Relaxed structures: I4/mmm ZrH2(112) on Fm-3m YPo(100)

6 cells of ZrH2(112) on 5 of YPo(100), with [11-1] along [01-3]; the film is strained by +0.5% and −0.2% in the plane and −0.2% along its normal. The learned potential PET-MAD placed the film on the substrate, for up to three pairs of terminations. DFT then relaxed up to 6 Å on each side of the interface, with the rest of the substrate held and the rest of the film rigid, and the same atoms of each slab alone.

The interface (84 H, 20 Po, 20 Y and 42 Zr atoms), relaxed in r2SCAN+rVV10:
166
Lattice="4.4584 8.9167 0 -8.9167 4.4584 0 0 0 36" pbc="T T F"
Po -8.842 4.48 6.506
Po -4.384 4.48 6.506
Po 0.074 4.48 6.506
Po -4.384 8.938 6.506
Po 0.074 8.938 6.506
Y -2.152 2.249 7.397
Y -6.61 6.707 7.397
Y -2.152 6.707 7.397
Y 2.306 6.707 7.397
Y -2.152 11.165 7.397
Y -8.838 4.476 9.646
Y -4.38 4.476 9.646
Y 0.079 4.476 9.646
Y -4.38 8.935 9.646
Y 0.079 8.935 9.646
Po -2.161 2.248 10.472
Po -6.619 6.706 10.472
Po -2.161 6.706 10.472
Po 2.297 6.706 10.472
Po -2.161 11.164 10.472
Po 0.014 0.042 13.108
Po -4.39 4.492 13.105
Po 0.056 4.453 13.112
Po -4.351 8.949 13.176
Y 2.26 6.659 13.643
Po 0.041 8.943 13.569
Y -2.144 11.266 13.74
Y -2.154 2.286 13.804
Y -6.615 6.697 13.848
Y -2.218 6.668 13.799
Y -8.759 4.58 16.227
Y -4.544 4.406 16.3
Y 0.146 4.619 16.269
Y -4.585 8.784 16.338
Po 2.373 6.821 16.664
Po -2.334 11.036 16.803
Po -2.07 2.34 16.895
Po -2.231 6.724 16.898
Po -6.7 6.714 17.048
Y 0.139 9.038 17.318
H -4.652 7.967 19.296
H 1.224 8.597 19.271
H -0.906 9.754 19.262
H -3.894 3.883 19.35
H 1.954 4.51 19.41
H -0.28 5.602 19.377
Zr -4.321 5.923 19.412
Zr -2.807 8.876 19.38
H 0.417 1.555 19.468
Zr -5.724 2.998 19.523
H -6.144 4.949 19.451
Zr 1.578 6.484 19.519
H 3.401 7.531 19.493
H -1.672 2.661 19.626
Zr 0.125 3.601 19.564
H -2.554 6.863 19.611
Zr 3.077 9.578 19.625
H -3.108 10.883 19.553
Zr -5.786 8.437 21.012
Zr 0.086 9.156 21.016
H 1.291 3.012 21.108
Zr -2.88 3.273 21.096
H -1.027 4.173 21.132
H -3.248 5.295 21.071
Zr -7.298 5.436 21.052
H 2.731 5.994 21.104
Zr -1.375 6.204 21.068
H -5.46 6.392 21.06
H 0.475 7.113 21.107
H -1.76 8.245 21.078
H 4.215 8.951 21.148
H -3.932 9.348 21.05
H -0.247 11.206 21.114
Zr -4.334 11.395 21.053
H -2.48 12.323 21.103
H 1.897 10.107 21.153
H 1.959 4.417 22.747
H -4.766 7.797 22.741
H 1.145 8.525 22.742
H -1.018 9.63 22.733
H 0.451 1.444 22.765
H -1.804 2.582 22.774
Zr 0.081 3.508 22.793
H -4.025 3.703 22.781
H -6.257 4.815 22.765
H -0.31 5.549 22.77
Zr -4.389 5.762 22.791
Zr 1.559 6.479 22.811
H -2.529 6.67 22.759
H 3.418 7.395 22.769
Zr -2.893 8.726 22.787
Zr 3.033 9.453 22.805
H -3.282 10.757 22.761
Zr -1.41 11.69 22.808
H 1.119 2.824 24.433
Zr -2.968 3.009 24.433
H -1.11 3.938 24.433
H -3.339 5.053 24.433
Zr -7.426 5.238 24.433
H 2.605 5.796 24.433
Zr -1.481 5.981 24.433
H -5.568 6.167 24.433
H 0.376 6.91 24.433
H -1.853 8.025 24.433
Zr -5.94 8.211 24.433
H 4.091 8.768 24.433
Zr 0.005 8.954 24.433
H -4.082 9.139 24.433
H 1.862 9.883 24.433
H -0.367 10.997 24.433
Zr -4.454 11.183 24.433
H -2.596 12.112 24.433
H 0.344 1.22 26.081
H -1.928 2.356 26.082
Zr -0.051 3.271 26.056
H -4.114 3.449 26.081
H 1.83 4.192 26.081
H -6.387 4.585 26.082
H -0.442 5.328 26.082
Zr -4.509 5.5 26.056
Zr 1.435 6.243 26.056
H -2.628 6.422 26.081
H 3.316 7.165 26.081
H -4.901 7.557 26.082
H 1.044 8.3 26.082
Zr -3.023 8.472 26.056
Zr 2.921 9.215 26.056
H -1.142 9.394 26.081
H -3.414 10.529 26.082
Zr -1.537 11.444 26.056
H 1.072 2.598 27.673
H -1.261 3.761 27.674
H -3.386 4.827 27.673
H 2.558 5.57 27.673
H -5.719 5.99 27.674
H 0.226 6.734 27.674
H -1.9 7.8 27.673
H 4.044 8.543 27.673
H -4.233 8.963 27.674
H 1.712 9.706 27.674
H -0.414 10.772 27.673
H -2.747 11.935 27.674
Zr -3.065 2.812 27.814
Zr -7.523 5.041 27.814
Zr -1.579 5.784 27.814
Zr -6.037 8.013 27.814
Zr -0.092 8.756 27.814
Zr -4.551 10.986 27.814
Zr -0.124 3.121 29.099
Zr -4.582 5.35 29.099
Zr 1.362 6.093 29.099
Zr -3.096 8.322 29.099
Zr 2.849 9.065 29.099
Zr -1.61 11.294 29.099
H 0.205 1.116 29.509
H -1.921 2.181 29.506
H -4.254 3.346 29.509
H 1.691 4.089 29.509
H -6.379 4.41 29.506
H -0.435 5.153 29.506
H -2.768 6.318 29.509
H 3.177 7.061 29.509
H -4.893 7.382 29.506
H 1.051 8.125 29.506
H -1.281 9.29 29.509
H -3.407 10.354 29.506

The strained slab of I4/mmm ZrH2(112) alone (84 H and 42 Zr atoms), relaxed in r2SCAN+rVV10:
126
Lattice="4.4584 8.9167 0 -8.9167 4.4584 0 0 0 24" pbc="T T F"
H 0.474 1.67 6.961
H -1.662 2.737 6.961
H -3.985 3.899 6.961
H 1.96 4.642 6.961
H -6.12 4.966 6.961
H -0.176 5.71 6.961
H -2.499 6.871 6.961
H 3.446 7.614 6.961
H -4.634 7.939 6.961
H 1.31 8.682 6.961
H -1.012 9.843 6.961
H -3.148 10.911 6.961
Zr -1.332 0.728 7.278
Zr -5.79 2.957 7.278
Zr 0.154 3.7 7.278
Zr -4.304 5.93 7.278
Zr 1.641 6.673 7.278
Zr -2.818 8.902 7.278
Zr -2.85 3.266 8.599
Zr -7.308 5.495 8.599
Zr -1.363 6.238 8.599
Zr -5.822 8.467 8.599
Zr 0.123 9.21 8.599
Zr -4.336 11.439 8.599
H 1.282 3.058 8.739
H -1.036 4.217 8.739
H -3.177 5.287 8.739
H 2.768 6.03 8.739
H -5.494 6.446 8.739
H 0.45 7.189 8.739
H -1.69 8.26 8.739
H 4.254 9.003 8.739
H -4.008 9.418 8.739
H 1.936 10.162 8.739
H -0.204 11.232 8.739
H -2.522 12.391 8.739
H 0.482 1.497 10.339
H -1.805 2.641 10.339
H -3.976 3.726 10.339
H 1.968 4.469 10.339
H -6.264 4.87 10.339
H -0.319 5.613 10.339
H -2.49 6.698 10.339
H 3.455 7.441 10.339
H -4.778 7.842 10.339
H 1.167 8.585 10.339
H -1.004 9.671 10.339
H -3.292 10.814 10.339
Zr 0.08 3.553 10.372
Zr -4.378 5.782 10.372
Zr 1.567 6.525 10.372
Zr -2.892 8.754 10.372
Zr 3.053 9.498 10.372
Zr -1.406 11.727 10.372
H 1.154 2.913 12.006
Zr -2.933 3.099 12.006
H -1.075 4.028 12.006
H -3.305 5.142 12.006
Zr -7.392 5.328 12.006
H 2.64 5.885 12.006
Zr -1.447 6.071 12.006
H -5.534 6.257 12.006
H 0.411 7 12.006
H -1.818 8.115 12.006
Zr -5.905 8.3 12.006
H 4.126 8.858 12.006
Zr 0.039 9.043 12.006
H -4.048 9.229 12.006
H 1.897 9.972 12.006
H -0.332 11.087 12.006
Zr -4.419 11.273 12.006
H -2.562 12.201 12.006
Zr -0.016 3.36 13.629
Zr -4.475 5.59 13.629
Zr 1.47 6.333 13.629
Zr -2.989 8.562 13.629
Zr 2.956 9.305 13.629
Zr -1.502 11.534 13.629
H 0.379 1.31 13.654
H -1.894 2.445 13.655
H -4.08 3.539 13.654
H 1.865 4.282 13.654
H -6.352 4.674 13.655
H -0.408 5.417 13.655
H -2.594 6.511 13.654
H 3.351 7.254 13.654
H -4.866 7.647 13.655
H 1.078 8.39 13.655
H -1.108 9.484 13.654
H -3.38 10.619 13.655
H 1.106 2.688 15.246
H -1.226 3.851 15.247
H -3.352 4.917 15.246
H 2.593 5.66 15.246
H -5.684 6.08 15.247
H 0.26 6.823 15.247
H -1.866 7.889 15.246
H 4.079 8.632 15.246
H -4.198 9.052 15.247
H 1.746 9.795 15.247
H -0.38 10.861 15.246
H -2.712 12.025 15.247
Zr -3.03 2.902 15.387
Zr -7.489 5.131 15.387
Zr -1.544 5.874 15.387
Zr -6.003 8.103 15.387
Zr -0.058 8.846 15.387
Zr -4.516 11.075 15.387
Zr -0.089 3.211 16.672
Zr -4.548 5.44 16.672
Zr 1.397 6.183 16.672
Zr -3.062 8.412 16.672
Zr 2.883 9.155 16.672
Zr -1.575 11.384 16.672
H 0.239 1.206 17.082
H -1.887 2.27 17.079
H -4.219 3.435 17.082
H 1.725 4.178 17.082
H -6.345 4.5 17.079
H -0.401 5.243 17.079
H -2.733 6.408 17.082
H 3.211 7.151 17.082
H -4.859 7.472 17.079
H 1.086 8.215 17.079
H -1.247 9.38 17.082
H -3.373 10.444 17.079
